Relaxed surfaces of Hf5BSb3 (P63/mcm)

Miller indices refer to the conventional cell with roughly a = 8.4 Å, c = 5.7 Å. A slab's termination, or an adsorbate's site, needn't be the most stable one. Unless it was free, the lattice is the bulk crystal's, which may come from another functional.

A (10-10) slab (4 B, 20 Hf and 12 Sb atoms), relaxed in r2SCAN:
36
Lattice="5.7134 0 0 0 8.3913 0 0 0 28.0811" pbc="T T F"
Sb 1.428 2.491 7.367
Sb 4.285 5.901 7.367
Hf 0 0 8.034
Hf 2.857 0 8.034
Hf 4.285 3.254 8.752
Hf 1.428 5.137 8.752
Sb 4.285 0.853 10.406
Hf 1.428 2.238 10.387
B 0 4.196 10.405
B 2.857 4.196 10.405
Hf 4.285 6.153 10.387
Sb 1.428 7.538 10.406
Hf 4.285 3.218 12.108
Hf 1.428 5.173 12.108
Hf 0 0 12.83
Hf 2.857 0 12.83
Sb 1.428 2.517 13.301
Sb 4.285 5.875 13.301
Sb 4.285 1.679 14.78
Sb 1.428 6.712 14.78
Hf 0 4.196 15.251
Hf 2.857 4.196 15.251
Hf 1.428 0.978 15.973
Hf 4.285 7.413 15.973
B 0 0 17.676
B 2.857 0 17.676
Hf 4.285 1.957 17.694
Sb 1.428 3.343 17.675
Sb 4.285 5.049 17.675
Hf 1.428 6.434 17.694
Hf 1.428 0.942 19.329
Hf 4.285 7.45 19.329
Hf 0 4.196 20.047
Hf 2.857 4.196 20.047
Sb 4.285 1.705 20.714
Sb 1.428 6.686 20.714

A (11-20) slab (6 B, 30 Hf and 18 Sb atoms), relaxed in r2SCAN:
54
Lattice="5.7134 0 0 0 14.5342 0 0 0 27.2849" pbc="T T F"
Sb 4.285 2.871 7.658
Sb 4.285 11.663 7.658
Hf 4.285 0 7.851
Sb 4.285 7.267 8.453
Hf 1.428 1.633 8.573
Hf 1.428 12.901 8.573
Hf 2.871 4.809 9.41
Hf 5.699 4.809 9.41
Hf 2.871 9.725 9.41
Hf 5.699 9.725 9.41
B 0.034 0 9.558
B 2.822 0 9.558
Sb 1.428 7.267 10.155
Hf 4.285 1.719 10.473
Hf 4.285 12.815 10.473
Sb 1.428 2.921 11.113
Sb 1.428 11.614 11.113
Hf 1.428 0 11.494
Hf 4.285 7.267 11.673
Sb 4.285 4.39 11.959
Sb 4.285 10.144 11.959
Hf 1.428 5.604 12.646
Hf 1.428 8.93 12.646
Sb 4.285 0 12.778
Hf 0 2.435 13.642
Hf 2.857 2.435 13.642
B 0 7.267 13.642
B 2.857 7.267 13.642
Hf 0 12.099 13.642
Hf 2.857 12.099 13.642
Sb 1.428 0 14.507
Hf 4.285 5.604 14.639
Hf 4.285 8.93 14.639
Sb 1.428 4.39 15.326
Sb 1.428 10.144 15.326
Hf 1.428 7.267 15.612
Hf 4.285 0 15.791
Sb 4.285 2.921 16.172
Sb 4.285 11.614 16.172
Hf 1.428 1.719 16.812
Hf 1.428 12.815 16.812
Sb 4.285 7.267 17.13
B 2.891 0 17.727
B 5.679 0 17.727
Hf 0.015 4.809 17.875
Hf 2.842 4.809 17.875
Hf 0.015 9.725 17.875
Hf 2.842 9.725 17.875
Hf 4.285 1.633 18.712
Hf 4.285 12.901 18.712
Sb 1.428 7.267 18.832
Hf 1.428 0 19.434
Sb 1.428 2.871 19.627
Sb 1.428 11.663 19.627

A (21-30) slab (8 B, 40 Hf and 24 Sb atoms), relaxed in r2SCAN:
72
Lattice="5.7134 0 0 0 22.2013 0 0 0 27.6351" pbc="T T F"
Sb 4.285 18.483 7.425
Hf 4.285 15.658 8.107
Sb 4.285 12.783 8.415
Hf 1.428 17.377 8.559
Hf 0.002 20.613 8.914
Hf 2.854 20.613 8.914
Sb 1.428 0.966 9.102
Hf 1.428 14.172 9.092
B 0.028 15.942 9.793
B 2.829 15.942 9.793
Sb 4.285 8.528 10.057
Sb 4.285 4.094 10.209
Hf 4.285 17.799 10.401
Hf 2.87 11.146 10.467
Hf 5.7 11.146 10.467
Hf 4.285 1.225 10.68
Sb 1.428 19.049 10.882
Hf 4.285 14.403 10.983
Hf 1.428 3.009 11.253
Hf 2.872 6.301 11.51
Hf 5.698 6.301 11.51
Sb 4.285 20.661 11.457
Sb 1.428 8.853 11.659
Hf 1.428 16.249 11.708
Sb 1.428 13.309 11.802
Hf 1.428 21.949 11.885
B 0.015 1.581 12.542
B 2.841 1.581 12.542
Sb 4.285 12.011 12.891
Sb 4.285 16.508 12.961
Hf 4.285 3.41 13.174
Hf 4.285 9.121 13.159
Hf 0 19.05 13.444
Hf 2.857 19.05 13.444
Sb 1.428 4.755 13.56
Hf 1.428 10.951 13.774
Hf 4.285 0.15 13.861
Sb 4.285 6.346 14.075
Hf 0 14.252 14.191
Hf 2.856 14.252 14.191
Hf 1.428 1.979 14.476
Hf 1.428 7.691 14.461
Sb 1.428 16.794 14.674
Sb 1.428 21.291 14.744
B 2.872 9.52 15.093
B 5.698 9.52 15.093
Hf 4.285 11.353 15.75
Sb 4.285 19.993 15.833
Hf 4.285 17.053 15.927
Sb 4.285 2.247 15.976
Hf 0.016 4.799 16.125
Hf 2.841 4.799 16.125
Sb 1.428 12.641 16.178
Hf 4.285 8.092 16.382
Hf 1.428 18.899 16.652
Sb 4.285 14.253 16.753
Hf 1.428 9.876 16.955
Hf 1.428 15.503 17.234
Hf 0.014 22.155 17.168
Hf 2.843 22.155 17.168
Sb 1.428 7.007 17.426
Sb 1.428 2.573 17.578
B 2.885 17.36 17.842
B 5.685 17.36 17.842
Sb 4.285 10.134 18.533
Hf 4.285 19.13 18.543
Hf 2.859 12.689 18.721
Hf 5.711 12.689 18.721
Hf 4.285 15.925 19.076
Sb 1.428 20.519 19.22
Hf 1.428 17.644 19.528
Sb 1.428 14.819 20.21
